Relaxed surfaces of In3AlTi2Se10 (Cm)

Miller indices refer to the conventional cell with roughly a = 33.1 Å, b = 3.8 Å, c = 7.7 Å, beta = 126.7°. A slab's termination, or an adsorbate's site, needn't be the most stable one. Unless it was free, the lattice is the bulk crystal's, which may come from another functional.

A (100) slab (1 Al, 3 In, 10 Se and 2 Ti atoms), relaxed in r2SCAN+rVV10 with the first 4 atoms held:
16
Lattice="3.8184 0 0 0 7.7179 0 0 0 25.8578" pbc="T T F"
Se 0 3.408 12.254
Se 0 7.309 12.514
In 1.909 5.232 12.636
Al 0 1.62 13.851
Se 0 3.15 7.255
Se 0 7.522 7.353
Ti 1.909 1.668 7.718
Ti 0 7.278 9.769
Se 1.909 5.608 9.875
Se 1.909 1.401 10.085
Se 1.909 1.992 15.219
Se 1.909 5.87 15.315
In 0 5.2 16.899
In 1.909 1.316 17.811
Se 0 3.154 18.476
Se 0 7.308 18.533

A (010) slab (6 Al, 18 In, 60 Se and 12 Ti atoms), relaxed in r2SCAN+rVV10 with the first 32 atoms held:
96
Lattice="7.7179 0 0 -4.3107 26.7545 0 0 0 24.2461" pbc="T T F"
In 1.526 1.332 11.168
Se 3.75 2.929 11.168
Se -0.238 3.152 11.168
Ti 3.815 5.651 11.168
Se 0.059 7.913 11.168
Se 3.536 8.07 11.168
In -0.33 10.657 11.168
Se 0.29 13.293 11.168
Se 4.048 13.299 11.168
In 3.482 16.052 11.168
Se -0.181 18.749 11.168
Se 3.306 18.95 11.168
Ti -0.404 21.162 11.168
Se 3.408 23.652 11.168
Se -0.409 23.912 11.168
Al 1.62 25.25 11.168
In 5.637 2.675 13.078
Se 1.974 5.371 13.078
Se 5.462 5.572 13.078
Ti 1.752 7.784 13.078
Se 5.563 10.275 13.078
Se 1.747 10.535 13.078
Al 3.775 11.873 13.078
In -0.629 14.709 13.078
Se 1.595 16.306 13.078
Se -2.393 16.529 13.078
Ti 1.66 19.028 13.078
Se -2.097 21.29 13.078
Se 1.381 21.447 13.078
In -2.486 24.034 13.078
Se -1.865 26.67 13.078
Se 1.893 26.676 13.078
Se 3.45 3.376 6.626
Se -0.135 13.244 6.719
Se 6.808 2.654 6.924
Se -0.25 23.747 6.966
Se 3.763 23.845 7.011
Se 3.742 13.384 7.104
Se 3.407 7.71 7.217
Se -0.06 19.213 7.204
Se -0.007 8.303 7.344
Se 3.317 18.403 7.316
In 1.432 2.159 7.619
In -0.167 10.884 7.618
In 3.489 15.828 7.774
Al 1.764 24.584 7.823
Ti 3.498 5.497 7.868
Ti -0.196 21.419 7.915
Se 2.374 0.176 9.014
In -0.648 14.337 8.963
Ti 1.706 18.839 9.047
Ti 1.64 7.998 9.069
Al 3.809 12.144 9.102
In 5.648 2.818 9.22
Se 5.5 10.44 9.198
In -2.504 24.147 9.162
Se 1.769 26.507 9.199
Se 5.472 5.561 9.278
Se 1.886 10.623 9.317
Se -2.193 16.361 9.345
Se -2.126 21.336 9.348
Se 1.419 16.208 9.369
Se 1.735 5.434 9.455
Se 1.598 21.391 9.463
Se 3.754 8.013 14.783
Se -0.421 18.811 14.791
Se 3.575 2.831 14.877
Se -0.038 2.984 14.901
Se 0.029 7.959 14.898
Se -0.269 24 14.929
Se 3.924 13.129 15.048
In 3.492 16.195 15.026
Se 3.317 18.939 14.968
Se 3.345 23.818 15.048
In -0.349 10.77 15.084
Al 1.653 25.522 15.144
Ti 3.862 5.461 15.199
Se 0.219 13.553 15.232
Ti -0.516 21.376 15.177
In 1.507 0.96 15.283
Ti 1.959 8.042 16.331
Al 3.919 11.206 16.423
Ti 1.342 18.874 16.378
In 5.645 2.451 16.473
In -0.723 15.536 16.627
In -2.322 24.261 16.628
Se 5.472 5.026 16.93
Se -2.162 21.68 16.902
Se 2.095 5.836 17.042
Se 1.252 21.087 17.029
Se 5.897 0.007 17.142
Se 5.918 10.468 17.235
Se 1.905 10.369 17.28
Se 4.653 16.031 17.322
Se -2.29 26.621 17.527
Se 1.294 16.753 17.62

A (100) slab (1 Al, 3 In, 10 Se and 2 Ti atoms), relaxed in r2SCAN+rVV10 with the first 4 atoms held:
16
Lattice="3.8184 0 0 0 7.7179 0 0 0 25.8719" pbc="T T F"
In 0 4.933 11.784
In 1.909 1.327 13.127
Se 0 7.158 13.381
Se 0 3.169 13.604
Se 0 3.652 7.309
Se 0 7.376 7.4
In 1.909 5.462 7.932
Al 0 1.67 8.797
Se 1.909 1.959 10.254
Se 1.909 6.005 10.491
Se 1.909 5.383 15.738
Se 1.909 1.168 16.028
Ti 0 7.246 16.117
Ti 1.909 5.054 18.101
Se 0 3.561 18.534
Se 0 6.901 18.525

A (001) slab (2 Al, 6 In, 20 Se and 4 Ti atoms), relaxed in r2SCAN+rVV10 with the first 12 atoms held:
32
Lattice="3.8184 0 0 1.9092 16.6263 0 0 0 25.2601" pbc="T T F"
Se 3.818 9.187 11.134
Se 1.909 12.233 11.109
Se 3.818 15.386 11.175
Se 3.818 1.906 11.362
Se 1.909 6.103 11.599
In 3.818 4.418 11.7
Al 3.818 9.315 13.56
Se 3.818 11.662 14.05
Se 3.818 4.454 14.438
Se 1.909 14.878 14.428
Se 1.909 1.434 14.46
Se 1.909 8.331 14.626
Se 1.909 3.432 7.812
Se 3.818 7.05 7.859
Al 3.818 4.776 8.015
Se 1.909 16.501 8.14
Se 1.909 10.294 8.215
Se 3.818 13.489 8.193
Ti 3.818 11.492 9.528
In 1.909 0.989 9.641
In 1.909 7.986 9.598
Ti 1.909 14.452 9.808
Ti 3.818 15.806 15.754
In 1.909 12.511 15.863
In 1.909 5.525 16.001
Ti 3.818 2.147 16.06
In 3.818 9.072 17.167
Se 3.818 13.742 17.315
Se 3.818 0.132 17.372
Se 1.909 3.265 17.426
Se 3.818 6.589 17.601
Se 1.909 10.577 17.922

A (201) slab (3 Al, 9 In, 30 Se and 6 Ti atoms), relaxed in r2SCAN+rVV10 with the first 18 atoms held:
48
Lattice="3.8184 0 0 1.9092 22.0998 0 0 0 28.8853" pbc="T T F"
Se 3.818 7.356 12.022
Se 3.818 17.113 12.192
Se 1.909 4.464 12.891
In 1.909 9.012 12.962
Se 1.909 14.285 13.505
Se 3.818 1.401 13.755
In 3.818 12.695 14.076
Ti 3.818 5.76 14.228
Se 3.818 20.308 14.295
Se 3.818 10.189 14.457
Al 3.818 17.918 14.484
Ti 1.909 2.826 14.677
Se 1.909 7.118 15.162
In 1.909 21.53 15.703
Se 1.909 17.273 15.785
Se 3.818 4.073 15.984
Se 3.818 13.499 16.694
Se 1.909 1.157 16.864
Se 3.818 1.284 7.416
Se 3.818 20.427 8.098
Se 1.909 7.747 8.159
In 1.909 2.628 8.782
Se 1.909 17.311 9.031
In 3.818 6.657 9.348
Ti 1.909 21.799 9.406
Se 3.818 14.149 9.649
Se 3.818 4.113 9.872
Ti 3.818 18.86 9.909
Al 3.818 12.043 10.501
Se 1.909 10.676 10.614
Se 1.909 0.761 10.716
In 1.909 15.545 11.052
Se 1.909 19.983 11.209
Se 1.909 10.607 17.629
In 1.909 14.941 17.922
In 3.818 18.674 17.99
Se 3.818 7.712 18.11
Se 1.909 20.349 18.235
Se 1.909 4.335 18.857
Ti 3.818 11.721 18.951
Se 3.818 16.428 19.139
Al 1.909 1.942 19.255
Ti 1.909 8.753 19.432
Se 1.909 13.19 19.937
In 3.818 5.776 19.987
Se 3.818 1.227 20.4
Se 3.818 10.098 20.733
Se 1.909 7.114 21.369
